Relaxed point defects in Mg2PtO4 (Cm)

Each is one defect in a periodic cell, named by the atoms that it adds and removes. Nearby atoms may have rearranged, and its site needn't be the most stable one. Unless it was free, the lattice is the bulk crystal's, which may come from another functional.

One Mg vacancy (Mg23O48Pt12, charge -2), loosely relaxed in r2SCAN:
83
Lattice="10.4294 0 -0.0047 -3.4859 0 9.8558 5.2147 -9.0953 -0.0024" pbc="T T T"
Mg 6.94 -6.135 0.518
Mg 1.725 -2.963 0.521
O 11.168 -7.466 1.215
O 5.954 -1.633 1.219
O 5.996 -7.719 1.272
O 8.842 -6.047 1.309
O 11.246 -4.616 1.293
O 6.031 -4.484 1.297
O 3.627 -3.052 1.311
O 0.781 -1.38 1.275
O 3.521 -6.078 1.397
O 8.736 -3.019 1.395
O 3.638 -0.002 1.371
O 8.857 -0.001 1.39
Pt 4.343 -7.592 2.509
Pt 9.56 -7.575 2.484
Mg 12.18 -6.093 2.491
Pt 4.344 -4.569 2.498
Pt 9.559 -4.529 2.493
Mg 6.965 -3.005 2.494
Pt 4.346 -1.525 2.485
Pt 9.558 -1.505 2.507
Mg 1.776 -0.002 2.467
O 7.887 -7.673 3.603
O 13.115 -7.483 3.636
O 5.071 -6.048 3.63
O 10.38 -6.04 3.56
O 2.682 -4.649 3.621
O 7.898 -4.449 3.619
O 5.166 -3.059 3.564
O 10.286 -3.051 3.627
O 7.901 -1.616 3.638
O 2.673 -1.425 3.606
O -0.044 -0.001 3.588
O 5.06 -0.002 3.599
Mg 6.996 -6.064 4.341
Mg 1.78 -3.035 4.344
Mg 6.992 -0.002 4.325
Mg 3.386 -6.071 5.002
Mg 8.602 -3.027 5
Mg 3.377 -0.001 4.964
Mg 10.466 -6.056 5.643
Mg 5.251 -3.043 5.646
Mg 0.014 -0.001 5.719
O 9.519 -7.7 6.157
O 4.322 -7.435 6.196
O 1.834 -6.082 6.21
O 4.321 -4.689 6.207
O 9.536 -4.411 6.204
O 7.049 -3.016 6.208
O -0.893 -1.662 6.198
O 4.304 -1.398 6.16
O 1.834 -0.001 6.155
O 6.926 -6.041 6.271
O 1.712 -3.056 6.275
O 6.865 -0.001 6.258
Mg 2.6 -7.584 7.342
Mg 7.806 -7.59 7.264
Mg 2.59 -4.602 7.32
Mg 7.805 -4.496 7.317
Mg 2.591 -1.507 7.265
Mg 7.815 -1.514 7.34
Pt 5.145 -0.001 7.348
Pt 5.213 -6.07 7.374
Pt -0.004 -3.029 7.372
O 3.379 -0.002 8.427
O 3.497 -6.057 8.472
O 8.712 -3.042 8.47
O 11.295 -7.735 8.592
O 6.218 -7.408 8.635
O 8.53 -6.018 8.582
O 6.127 -4.649 8.596
O 0.911 -4.448 8.599
O 3.316 -3.083 8.586
O 1.004 -1.693 8.638
O 6.08 -1.364 8.594
O -2.01 -0.002 8.573
Mg 10.361 -6.105 9.209
Mg 5.147 -2.992 9.212
Mg 1.874 -0.004 9.74
Pt 6.988 -6.015 9.826
Pt 1.777 -3.083 9.831
Pt 6.925 -0.002 9.82

One Pt vacancy (Mg24O48Pt11, charge -4), loosely relaxed in r2SCAN:
83
Lattice="10.4294 0 -0.0047 -3.4859 0 9.8558 5.2147 -9.0953 -0.0024" pbc="T T T"
Pt 0.042 -0.009 0.002
Mg 6.859 -6.097 0.549
Mg 12.235 -9.089 0.577
Mg 1.722 -3.076 0.556
O 6.241 -7.789 1.116
O 11.206 -7.474 1.237
O 3.392 -5.807 1.247
O 8.856 -0.117 1.223
O 8.828 -6.067 1.291
O 11.186 -4.671 1.263
O 6.014 -4.415 1.255
O 3.616 -2.981 1.264
O 8.677 -3.034 1.347
O 6.015 -1.625 1.264
O 0.802 -1.432 1.265
O 3.529 -0.009 1.405
Mg 6.853 -9.01 2.538
Pt 9.556 -7.579 2.49
Mg 12.309 -6.143 2.485
Pt 4.326 -4.572 2.482
Pt 9.533 -4.528 2.469
Mg 6.961 -3.029 2.517
Pt 4.34 -1.515 2.497
Pt 9.555 -1.491 2.491
O 10.366 -6.032 3.515
O 7.918 -7.64 3.644
O 2.668 -4.584 3.607
O 7.894 -4.449 3.623
O 10.266 -3.055 3.615
O 5.189 -3.014 3.577
O 7.891 -1.613 3.624
O 2.699 -1.396 3.611
O 5.043 -0.003 3.617
O 5.087 -5.881 3.717
O 0.074 -0.244 3.675
O 12.793 -7.428 3.785
Mg 6.911 -6.04 4.32
Mg 1.757 -2.985 4.324
Mg 12.222 -9.085 4.354
Mg 3.402 -6.161 4.888
Mg 8.589 -9.086 4.986
Mg 8.612 -3.026 4.978
Mg 10.544 -6.106 5.569
Mg 5.256 -3.058 5.611
Mg 0.029 -0.025 5.593
O 7.05 -9.091 6.224
O 9.545 -7.705 6.195
O 4.336 -7.464 6.221
O 4.318 -4.658 6.241
O 9.561 -4.447 6.182
O 7.058 -3.052 6.206
O -0.917 -1.66 6.219
O 4.317 -1.397 6.194
O 6.938 -6.075 6.279
O 1.858 -6.043 6.276
O 1.71 -3.007 6.273
O 6.915 -0.037 6.307
Mg 2.608 -7.559 7.326
Mg 7.817 -7.61 7.315
Mg 2.614 -4.569 7.308
Mg 7.824 -4.539 7.299
Mg 7.8 -1.558 7.344
Mg 2.593 -1.474 7.327
Pt 5.206 -6.062 7.357
Pt -0.012 -3.04 7.352
Pt 5.2 -0.011 7.372
O 8.693 -9.088 8.493
O 3.517 -6.039 8.49
O 8.712 -3.069 8.482
O 11.349 -7.736 8.609
O 6.142 -7.447 8.602
O 8.532 -6.077 8.583
O 6.146 -4.679 8.601
O 0.95 -4.391 8.582
O 3.314 -3.017 8.589
O 0.901 -1.648 8.606
O 6.1 -1.401 8.595
O -1.884 -0.025 8.57
Mg 5.139 -9.068 9.23
Mg 10.41 -6.05 9.209
Mg 5.163 -3.027 9.202
Pt 6.975 -6.066 9.826
Pt 1.759 -3.023 9.832

One Pt vacancy (Mg24O48Pt11, charge -3, atomic moments summing to 0.9 μB), loosely relaxed in r2SCAN:
83
Lattice="10.4294 0 -0.0047 -3.4859 0 9.8558 5.2147 -9.0953 -0.0024" pbc="T T T"
Pt 5.253 -9.093 0.007
Mg 6.873 -6.096 0.534
Mg 1.715 -3.059 0.557
Mg 7.003 -0.002 0.568
O 6.219 -7.775 1.126
O 11.213 -7.472 1.243
O 8.85 -0.114 1.227
O 8.83 -6.063 1.293
O 3.408 -5.824 1.271
O 11.192 -4.666 1.264
O 6.014 -4.426 1.257
O 3.621 -3.004 1.283
O 6.014 -1.636 1.261
O 0.801 -1.416 1.271
O 8.692 -3.037 1.354
O 3.528 -0.009 1.404
Mg 6.859 -9.01 2.539
Pt 9.552 -7.579 2.483
Mg 12.281 -6.125 2.482
Pt 4.331 -4.586 2.483
Pt 9.537 -4.531 2.473
Mg 6.966 -3.028 2.514
Pt 4.341 -1.512 2.49
Pt 9.555 -1.486 2.485
O 10.365 -6.04 3.525
O 7.918 -7.643 3.639
O 2.676 -4.601 3.61
O 7.897 -4.445 3.622
O 5.178 -3.026 3.564
O 10.267 -3.046 3.609
O 7.893 -1.605 3.62
O 2.698 -1.4 3.607
O 5.047 -0.001 3.61
O 5.087 -5.881 3.699
O 0.053 -0.226 3.669
O 12.838 -7.425 3.782
Mg 6.94 -6.044 4.323
Mg 1.761 -2.989 4.326
Mg 6.999 -0.003 4.363
Mg 3.418 -6.142 4.911
Mg 8.59 -9.09 4.987
Mg 8.61 -3.022 4.982
Mg 10.511 -6.09 5.585
Mg 5.255 -3.048 5.615
Mg 0.032 -0.028 5.602
O 7.05 -9.092 6.223
O 9.545 -7.707 6.193
O 4.335 -7.465 6.215
O 1.854 -6.06 6.241
O 4.324 -4.67 6.219
O 9.555 -4.436 6.187
O 7.055 -3.047 6.207
O -0.914 -1.658 6.224
O 4.319 -1.395 6.195
O 6.933 -6.071 6.277
O 1.708 -3.015 6.273
O 6.917 -0.029 6.306
Mg 2.607 -7.565 7.325
Mg 7.816 -7.611 7.316
Mg 2.61 -4.572 7.298
Mg 7.821 -4.534 7.304
Mg 7.798 -1.556 7.345
Mg 2.593 -1.477 7.326
Pt 5.206 -6.063 7.351
Pt -0.011 -3.038 7.358
Pt 5.196 -0.01 7.372
O 8.695 -9.09 8.489
O 3.512 -6.045 8.473
O 8.715 -3.063 8.485
O 11.347 -7.732 8.609
O 6.136 -7.438 8.603
O 8.53 -6.074 8.587
O 6.141 -4.684 8.602
O 0.947 -4.401 8.583
O 3.314 -3.026 8.589
O 0.905 -1.654 8.612
O 6.103 -1.39 8.604
O -1.893 -0.021 8.586
Mg 5.144 -9.073 9.224
Mg 10.405 -6.054 9.208
Mg 5.167 -3.025 9.2
Pt 6.975 -6.064 9.829
Pt 1.759 -3.032 9.828

One interstitial O atom (Mg24O49Pt12, charge -2), loosely relaxed in r2SCAN:
85
Lattice="10.4294 0 -0.0047 -3.4859 0 9.8558 5.2147 -9.0953 -0.0024" pbc="T T T"
Mg 6.827 -6.082 0.509
Mg 12.317 -8.87 0.57
Mg 1.877 -3.28 0.575
O 13.488 -7.218 0.989
O 3.037 -4.926 0.989
O 6.028 -7.791 1.255
O 11.035 -7.466 1.27
O 8.715 -6.08 1.309
O 11.027 -4.692 1.269
O 6.026 -4.374 1.253
O 3.763 -2.784 1.325
O 0.891 -1.528 1.276
O 6.107 -1.539 1.273
O 8.976 -0.279 1.325
O 8.737 -9.093 1.413
O 8.734 -3.068 1.413
Mg 12.288 -6.077 2.262
Pt 4.292 -7.748 2.416
Pt 4.287 -4.417 2.408
Pt 9.486 -7.561 2.529
Pt 9.482 -4.599 2.531
Mg 6.998 -3.009 2.538
Pt 9.67 -1.639 2.546
Pt 4.458 -1.428 2.547
Mg 1.785 -0.058 2.54
O 4.942 -6.081 3.395
O 13.086 -7.538 3.556
O 10.345 -6.08 3.571
O 2.656 -4.623 3.562
O 5.291 -2.98 3.623
O 0.078 -0.093 3.629
O 10.307 -8.982 3.695
O 7.837 -7.684 3.682
O 7.834 -4.477 3.685
O 10.306 -3.178 3.695
O 7.989 -1.635 3.657
O 2.777 -1.431 3.658
Mg 6.871 -6.081 4.318
Mg 1.819 -3.041 4.356
Mg 7.034 -0.024 4.353
Mg 3.368 -6.082 4.893
Mg 8.617 -9.078 5.026
Mg 8.615 -3.086 5.027
Mg 10.478 -6.082 5.632
Mg 5.283 -3.029 5.653
Mg 0.069 -0.04 5.657
O 4.339 -7.46 6.116
O 4.34 -4.704 6.115
O 9.559 -7.706 6.248
O 1.862 -6.082 6.166
O 9.559 -4.457 6.248
O 7.074 -3.053 6.245
O -0.867 -1.681 6.202
O 4.348 -1.388 6.199
O 1.861 -0.014 6.247
O 6.916 -6.082 6.255
O 1.755 -3.029 6.283
O 6.97 -0.038 6.279
Mg 2.63 -7.571 7.283
Mg 7.819 -7.621 7.336
Pt 5.193 -6.082 7.309
Mg 2.631 -4.592 7.284
Mg 7.818 -4.542 7.336
Mg 7.864 -1.577 7.329
Mg 2.65 -1.49 7.331
Pt 0.032 -3.05 7.369
Pt 5.248 -0.018 7.367
O 3.495 -6.083 8.451
O 8.757 -3.058 8.498
O 3.545 -0.012 8.502
O 11.455 -7.78 8.583
O 6.099 -7.461 8.564
O 8.452 -6.083 8.606
O 6.097 -4.703 8.564
O 1.027 -4.383 8.588
O 3.385 -3.054 8.574
O 0.974 -1.641 8.576
O 6.188 -1.428 8.574
O -1.83 -0.018 8.578
Mg 5.218 -3.039 9.222
Mg 0.005 -0.029 9.224
Mg 10.35 -6.073 9.279
Pt 6.872 -6.081 9.82
Pt 1.839 -2.968 9.82
Pt -3.378 -0.099 9.821

One interstitial O atom (Mg24O49Pt12, charge -1, atomic moments summing to 0.9 μB), loosely relaxed in r2SCAN:
85
Lattice="10.4294 0 -0.0047 -3.4859 0 9.8558 5.2147 -9.0953 -0.0024" pbc="T T T"
Mg 6.851 -6.081 0.512
Mg 12.263 -8.913 0.561
Mg 1.834 -3.251 0.565
O 13.562 -7.082 1.019
O 3.129 -5.078 1.022
O 6.023 -7.774 1.261
O 11.075 -7.47 1.278
O 8.747 -6.081 1.312
O 11.074 -4.691 1.279
O 6.023 -4.387 1.26
O 3.718 -2.849 1.319
O 6.08 -1.563 1.271
O 0.865 -1.503 1.275
O 8.934 -0.217 1.318
O 8.735 -3.057 1.409
O 3.521 -0.009 1.411
Pt 4.311 -7.719 2.438
Mg 12.206 -6.08 2.385
Pt 4.308 -4.444 2.434
Pt 9.499 -7.58 2.517
Pt 9.498 -4.582 2.516
Mg 6.991 -3.014 2.533
Pt 9.641 -1.613 2.531
Pt 4.426 -1.454 2.533
Mg 1.777 -0.053 2.536
O 4.972 -6.081 3.44
O 13.093 -7.532 3.566
O 10.354 -6.081 3.559
O 2.663 -4.63 3.572
O 5.255 -3.007 3.608
O 7.968 -1.63 3.646
O 2.754 -1.437 3.649
O 0.042 -0.062 3.612
O 10.298 -9.025 3.665
O 7.851 -7.689 3.667
O 7.85 -4.473 3.667
O 10.298 -3.137 3.665
Mg 6.911 -6.081 4.33
Mg 1.812 -3.04 4.36
Mg 7.027 -0.027 4.358
Mg 3.38 -6.081 4.927
Mg 8.613 -9.087 5.022
Mg 8.613 -3.074 5.021
Mg 10.477 -6.081 5.625
Mg 5.28 -3.035 5.657
Mg 0.066 -0.032 5.661
O 4.342 -7.458 6.134
O 4.342 -4.704 6.133
O 9.563 -7.71 6.234
O 1.856 -6.081 6.176
O 9.563 -4.451 6.233
O 7.073 -3.052 6.239
O -0.868 -1.675 6.198
O 4.347 -1.391 6.196
O 1.859 -0.014 6.242
O 6.922 -6.081 6.262
O 1.753 -3.029 6.282
O 6.967 -0.036 6.28
Mg 2.633 -7.572 7.288
Mg 7.82 -7.62 7.328
Pt 5.202 -6.081 7.322
Mg 2.632 -4.589 7.287
Mg 7.82 -4.541 7.327
Mg 7.86 -1.576 7.327
Mg 2.645 -1.49 7.329
Pt 0.031 -3.046 7.36
Pt 5.247 -0.02 7.359
O 3.499 -6.081 8.456
O 8.762 -3.063 8.497
O 3.548 -0.004 8.5
O 11.442 -7.778 8.577
O 6.113 -7.455 8.58
O 8.474 -6.081 8.6
O 6.113 -4.707 8.579
O 1.013 -4.383 8.581
O 3.372 -3.047 8.586
O 0.97 -1.649 8.581
O 6.185 -1.418 8.58
O -1.842 -0.019 8.589
Mg 10.39 -6.08 9.142
Mg 5.216 -3.039 9.21
Mg 0.002 -0.028 9.213
Pt 6.902 -6.081 9.825
Pt 1.823 -2.984 9.82
Pt -3.391 -0.082 9.823

One interstitial Pt atom (Mg24O48Pt13, charge +4), loosely relaxed in r2SCAN:
85
Lattice="10.4294 0 -0.0047 -3.4859 0 9.8558 5.2147 -9.0953 -0.0024" pbc="T T T"
Pt 10.433 -6.045 -0.006
Mg 6.919 -6.052 0.524
Mg 12.144 -9.049 0.569
Mg 1.689 -3.035 0.554
O 6.025 -4.393 1.248
O 6.022 -1.603 1.23
O 14.099 -9.073 1.319
O 6.058 -7.713 1.265
O 11.201 -7.428 1.274
O 8.827 -6.066 1.33
O 11.181 -4.67 1.294
O 3.644 -3.02 1.298
O 0.823 -1.389 1.269
O 3.535 -6.072 1.356
O 8.793 -2.995 1.396
O 3.577 -0.044 1.41
Pt 4.322 -4.556 2.425
Mg 7.013 -2.906 2.405
Pt 4.377 -7.574 2.458
Pt 9.555 -7.589 2.501
Mg 12.175 -6.074 2.5
Pt 9.55 -4.553 2.502
Pt 4.384 -1.513 2.489
Pt 9.602 -1.497 2.497
Mg 1.806 -0.075 2.487
O 5.221 -9.042 3.604
O 7.906 -7.754 3.606
O 13.146 -7.486 3.572
O 10.359 -6.069 3.552
O 5.067 -6.021 3.627
O 2.69 -4.648 3.581
O 7.869 -4.258 3.616
O 5.22 -3.131 3.61
O 10.307 -3.028 3.591
O 7.946 -1.558 3.626
O 5.103 -0.004 3.603
O 2.764 -1.466 3.658
Mg 12.243 -9.057 4.343
Mg 1.795 -3.057 4.34
Mg 6.465 -7.397 4.811
Pt 6.278 -4.688 4.785
Mg 3.321 -6.086 4.924
Mg 8.67 -9.059 4.975
Mg 8.712 -2.987 4.953
Mg 10.466 -6.04 5.634
Mg 5.037 -2.73 5.687
Mg -0.121 -0.182 5.742
O 4.576 -4.691 5.971
O 6.936 -3.253 5.988
O 6.953 -8.871 6.086
O 4.459 -7.414 6.055
O 9.532 -7.656 6.241
O 1.876 -6.028 6.2
O 6.918 -5.977 6.157
O 9.509 -4.412 6.207
O 1.687 -2.98 6.289
O -1.022 -1.721 6.269
O 4.197 -1.23 6.284
O 6.916 -0.04 6.296
Mg 2.605 -7.534 7.304
Pt 10.413 -9.033 7.403
Mg 7.889 -7.628 7.424
Pt 5.223 -6.056 7.357
Mg 2.509 -4.557 7.362
Mg 7.897 -4.526 7.416
Pt -0.04 -3.045 7.386
Mg 2.538 -1.441 7.362
Mg 7.837 -1.45 7.451
O 3.551 -6.038 8.427
O 8.696 -9.071 8.512
O 8.658 -3.022 8.475
O 3.356 -9.035 8.611
O 11.398 -7.703 8.617
O 6.107 -7.39 8.597
O 8.495 -6.059 8.604
O 6.122 -4.681 8.587
O 0.904 -4.388 8.625
O 3.323 -3.031 8.566
O 0.894 -1.645 8.598
O 6.131 -1.355 8.604
Mg 5.198 -9.087 9.235
Mg 10.388 -6.068 9.163
Mg 5.169 -3.003 9.222
Pt 1.795 -9.077 9.837
Pt 1.771 -3.012 9.814

One interstitial Pt atom (Mg24O48Pt13, charge +2), loosely relaxed in r2SCAN:
85
Lattice="10.4294 0 -0.0047 -3.4859 0 9.8558 5.2147 -9.0953 -0.0024" pbc="T T T"
Pt 5.25 -9.051 0.028
Pt 10.438 -6.048 0.011
Mg 6.894 -6.085 0.542
Mg 1.658 -3.036 0.525
Mg 12.124 -9.065 0.58
O 5.989 -4.428 1.211
O 6 -1.631 1.245
O 6.04 -7.705 1.346
O 11.238 -7.427 1.286
O 8.81 -6.099 1.337
O 11.153 -4.652 1.33
O 3.579 -3.061 1.309
O 0.77 -1.414 1.273
O 14.051 -9.083 1.355
O 3.489 -6.109 1.404
O 8.729 -3.046 1.382
O 3.553 -0.05 1.391
Pt 4.33 -4.584 2.442
Mg 6.972 -3.017 2.418
Pt 4.345 -7.589 2.524
Pt 9.586 -7.632 2.469
Mg 12.165 -6.082 2.541
Pt 9.496 -4.569 2.517
Pt 4.349 -1.553 2.492
Pt 9.546 -1.536 2.495
Mg 1.755 -0.106 2.503
O 7.949 -7.838 3.543
O 5.204 -3.109 3.478
O 13.096 -7.537 3.622
O 10.328 -6.083 3.572
O 5.128 -6.038 3.625
O 2.71 -4.689 3.629
O 10.262 -3.058 3.607
O 7.88 -1.645 3.621
O 2.716 -1.477 3.65
O -0.052 -0.028 3.575
O 5.086 -0.043 3.588
O 7.756 -4.51 3.704
Mg 7.138 -6.383 4.3
Mg 1.832 -3.076 4.364
Mg 6.974 -0.038 4.39
Mg 5.996 -4.311 4.911
Mg 8.576 -9.052 4.97
Mg 3.303 -6.157 4.978
Mg 8.641 -2.978 4.951
Mg -0.024 -0.009 5.643
Mg 10.435 -5.978 5.653
O 4.391 -4.836 6.132
O 7.002 -8.964 6.183
O 9.479 -7.57 6.218
O 4.289 -7.463 6.208
O 1.807 -6.014 6.225
O 6.853 -5.898 6.156
O 9.432 -4.339 6.194
O 6.705 -3.003 6.209
O -1.007 -1.628 6.211
O 12.095 -9.014 6.325
O 1.758 -2.957 6.314
O 4.267 -1.032 6.314
Pt 4.648 -2.884 6.411
Mg 7.789 -7.519 7.332
Pt 10.397 -8.883 7.449
Mg 2.58 -7.517 7.351
Pt 5.197 -6.115 7.379
Mg 2.51 -4.599 7.382
Mg 7.781 -4.501 7.392
Pt -0.064 -2.985 7.361
Mg 7.735 -1.443 7.362
Mg 2.45 -1.292 7.412
O 8.633 -2.98 8.433
O 8.668 -8.947 8.532
O 3.516 -6.058 8.485
O 3.301 -9.054 8.643
O 6.143 -7.423 8.645
O 8.488 -5.993 8.613
O 6.103 -4.705 8.628
O 0.849 -4.364 8.606
O 3.287 -2.973 8.581
O 0.847 -1.63 8.626
O 6.08 -1.255 8.645
O 11.412 -7.615 8.71
Mg 5.152 -9.062 9.222
Mg 10.349 -6.034 9.226
Mg 5.17 -2.994 9.165
Pt 1.722 -3.01 9.817

One interstitial Pt atom (Mg24O48Pt13, charge +3, atomic moments summing to 0.9 μB), loosely relaxed in r2SCAN:
85
Lattice="10.4294 0 -0.0047 -3.4859 0 9.8558 5.2147 -9.0953 -0.0024" pbc="T T T"
Pt 10.446 -6.042 0.016
Mg 6.913 -6.033 0.529
Mg 1.683 -3.026 0.537
Mg 12.135 -9.036 0.559
O 6.017 -4.371 1.246
O 6 -1.578 1.216
O 14.087 -9.062 1.314
O 6.038 -7.695 1.251
O 11.206 -7.419 1.3
O 8.822 -6.035 1.329
O 11.206 -4.655 1.297
O 3.623 -3.001 1.275
O 0.817 -1.379 1.264
O 8.74 -9.048 1.374
O 3.544 -6.053 1.375
O 8.777 -2.978 1.391
Pt 4.323 -4.512 2.435
Mg 6.977 -2.884 2.428
Pt 4.339 -1.471 2.448
Pt 4.376 -7.56 2.463
Pt 9.54 -7.555 2.503
Mg 12.183 -6.05 2.517
Pt 9.554 -4.528 2.494
Pt 9.593 -1.484 2.493
Mg 1.79 -0.032 2.478
O 5.146 -2.975 3.526
O 10.297 -9.078 3.579
O 5.215 -9.039 3.599
O 7.896 -7.733 3.625
O 13.15 -7.469 3.589
O 5.061 -6.001 3.603
O 10.365 -6.041 3.562
O 2.701 -4.626 3.603
O 7.879 -4.253 3.578
O 10.306 -3.007 3.591
O 7.941 -1.542 3.628
O 2.723 -1.436 3.629
Mg 12.226 -9.044 4.331
Mg 1.794 -3.034 4.334
Pt 6.337 -4.781 4.764
Mg 6.521 -7.387 4.917
Mg 3.353 -6.078 4.939
Mg 8.7 -3.008 4.949
Mg 8.676 -9.091 4.967
Mg 10.472 -6.058 5.635
Mg 5.082 -2.787 5.607
Mg -0.115 -0.2 5.718
O 4.61 -4.739 5.988
O 6.965 -3.298 5.982
O 6.969 -8.942 6.099
O 4.481 -7.437 6.075
O 9.534 -7.686 6.229
O 1.883 -6.046 6.193
O 9.521 -4.433 6.206
O 1.69 -3.002 6.283
O -1.019 -1.735 6.255
O 4.23 -1.288 6.259
O 6.916 -0.051 6.281
O 6.972 -6.103 6.372
Mg 2.607 -7.545 7.302
Mg 2.543 -1.451 7.336
Pt 10.414 -9.062 7.387
Mg 7.897 -7.628 7.445
Pt 5.23 -6.079 7.399
Mg 2.525 -4.569 7.357
Mg 7.895 -4.566 7.413
Pt -0.038 -3.056 7.377
Mg 7.823 -1.486 7.419
O 3.509 -6.041 8.441
O 8.656 -3.037 8.461
O 3.489 -0.001 8.504
O 3.339 -9.06 8.591
O 11.381 -7.715 8.6
O 6.118 -4.689 8.618
O 0.912 -4.389 8.621
O 3.319 -3.031 8.564
O 0.886 -1.641 8.583
O 6.137 -1.368 8.601
O 6.11 -7.407 8.652
O 8.534 -6.072 8.663
Mg 5.178 -9.084 9.232
Mg 10.417 -6.066 9.19
Mg 5.162 -3.007 9.216
Pt 1.785 -9.079 9.829
Pt 1.765 -2.999 9.805

One interstitial Pt atom (Mg24O48Pt13, charge +1, atomic moments summing to 0.9 μB), loosely relaxed in r2SCAN:
85
Lattice="10.4294 0 -0.0047 -3.4859 0 9.8558 5.2147 -9.0953 -0.0024" pbc="T T T"
Pt 5.246 -9.052 0.023
Pt 10.438 -6.049 0.004
Mg 6.887 -6.079 0.531
Mg 12.114 -9.075 0.57
Mg 1.65 -3.038 0.556
O 5.978 -4.437 1.226
O 14.04 -9.091 1.344
O 6.034 -7.7 1.343
O 11.232 -7.434 1.286
O 8.805 -6.099 1.329
O 11.151 -4.66 1.334
O 5.991 -1.628 1.262
O 0.767 -1.41 1.275
O 3.478 -6.11 1.404
O 3.544 -3.063 1.355
O 8.726 -3.05 1.367
O 3.543 -0.052 1.393
Mg 6.971 -3.023 2.418
Pt 4.335 -7.592 2.517
Pt 9.578 -7.633 2.467
Mg 12.158 -6.086 2.543
Pt 4.32 -4.588 2.456
Pt 9.489 -4.57 2.518
Pt 4.338 -1.554 2.505
Pt 9.539 -1.542 2.489
Mg 1.747 -0.1 2.502
O 7.937 -7.825 3.542
O 5.202 -3.113 3.483
O 13.089 -7.544 3.621
O 5.119 -6.058 3.617
O 10.323 -6.086 3.569
O 2.695 -4.694 3.635
O 10.257 -3.059 3.606
O 7.882 -1.652 3.616
O -0.062 -0.03 3.569
O 5.083 -0.036 3.589
O 7.755 -4.517 3.688
O 2.697 -1.468 3.653
Mg 7.108 -6.37 4.291
Mg 1.839 -3.074 4.39
Mg 6.971 -0.055 4.394
Mg 8.567 -9.04 4.971
Mg 3.315 -6.157 4.976
Mg 6.055 -4.24 4.97
Mg 8.639 -2.973 4.992
Mg -0.02 -0.006 5.642
Mg 10.45 -5.98 5.654
O 4.405 -4.852 6.093
O 6.998 -8.96 6.182
O 9.481 -7.564 6.211
O 4.289 -7.467 6.204
O 1.82 -6.009 6.225
O 6.864 -5.91 6.158
O 9.474 -4.357 6.206
O 6.945 -3.015 6.183
O -0.974 -1.609 6.228
O 12.1 -9.011 6.323
O 1.67 -2.958 6.321
O 4.247 -1.017 6.293
Pt 4.614 -2.888 6.392
Mg 7.789 -7.52 7.327
Mg 7.737 -1.475 7.345
Pt 10.396 -8.886 7.436
Mg 2.583 -7.512 7.35
Pt 5.202 -6.113 7.367
Mg 2.525 -4.559 7.359
Mg 7.805 -4.476 7.386
Pt -0.073 -2.984 7.381
Mg 2.466 -1.326 7.386
O 8.668 -8.952 8.524
O 3.519 -6.045 8.476
O 8.629 -2.979 8.488
O 3.299 -9.047 8.641
O 6.142 -7.427 8.649
O 8.491 -5.998 8.613
O 6.109 -4.71 8.618
O 0.853 -4.369 8.615
O 3.258 -2.97 8.594
O 0.854 -1.625 8.635
O 6.081 -1.249 8.637
O 11.415 -7.61 8.712
Mg 5.161 -2.995 9.11
Mg 5.151 -9.069 9.216
Mg 10.352 -6.029 9.222
Pt 1.71 -3.012 9.837

O in place of one Mg atom (Mg23O49Pt12, charge +2), loosely relaxed in r2SCAN:
84
Lattice="10.4294 0 -0.0047 -3.4859 0 9.8558 5.2147 -9.0953 -0.0024" pbc="T T T"
Mg 6.912 -6.061 0.549
Mg 1.699 -3.032 0.546
Mg 6.889 0 0.518
O 5.998 -7.7 1.236
O 0.784 -1.393 1.238
O 11.219 -7.444 1.253
O 8.831 -6.07 1.309
O 11.21 -4.669 1.259
O 5.999 -4.425 1.269
O 3.619 -3.024 1.309
O 6.009 -1.654 1.258
O 8.808 0 1.279
O 3.504 -6.023 1.381
O 8.723 -3.069 1.382
O 3.536 -0.001 1.367
Mg 6.969 -9.094 2.483
Pt 4.325 -7.572 2.454
Pt 9.563 -7.587 2.476
Mg 12.18 -6.053 2.506
Pt 9.552 -4.553 2.486
Pt 4.335 -4.54 2.487
Mg 6.971 -3.041 2.516
Pt 4.35 -1.509 2.477
Pt 9.543 -1.519 2.454
O 5.151 -9.089 3.42
O 7.909 -7.693 3.623
O 13.125 -7.468 3.605
O 5.056 -6.069 3.583
O 10.376 -6.075 3.555
O 2.679 -4.617 3.615
O 7.899 -4.477 3.621
O 5.164 -3.021 3.557
O 10.274 -3.023 3.584
O 7.918 -1.622 3.614
O 2.694 -1.407 3.619
O 5.11 0 3.576
Mg 6.986 -6.088 4.335
Mg 1.776 -3.01 4.338
Mg 12.297 -9.092 4.359
Mg 3.398 -6.024 4.934
Mg 8.624 -3.062 4.933
Mg 3.487 -0.01 4.885
Mg 10.47 -6.107 5.619
Mg 5.279 -2.997 5.624
O 0.319 -0.092 5.862
O 9.44 -7.737 6.185
O 1.876 -6.085 6.205
O 4.354 -4.659 6.205
O 9.58 -4.422 6.207
O 7.114 -2.989 6.198
O 4.245 -1.368 6.186
O 1.565 -0.071 6.218
O 12.092 -9.09 6.297
O 4.298 -7.363 6.283
O 6.918 -6.086 6.297
O 1.718 -3.031 6.3
O -0.834 -1.677 6.29
Mg 2.618 -4.591 7.331
Mg 7.827 -4.499 7.321
Mg 2.558 -7.576 7.374
Mg 7.856 -7.501 7.417
Pt 5.196 -6.063 7.352
Pt 0.003 -3.024 7.362
Mg 2.667 -1.614 7.422
Mg 7.783 -1.509 7.364
Pt 5.152 0 7.353
O 3.407 -0.007 8.426
O 3.515 -6.054 8.482
O 8.738 -3.019 8.474
O 3.292 -9.092 8.604
O 11.298 -7.73 8.597
O 6.13 -7.43 8.588
O 8.534 -6.025 8.624
O 6.137 -4.696 8.577
O 0.915 -4.401 8.584
O 3.329 -3.075 8.638
O 0.93 -1.665 8.596
O 6.089 -1.363 8.596
Mg 10.394 -6.045 9.217
Mg 5.192 -3.051 9.22
Mg -0.058 0 9.171
Pt 6.96 -6.054 9.836
Pt 1.751 -3.044 9.842
Pt 6.947 0 9.824
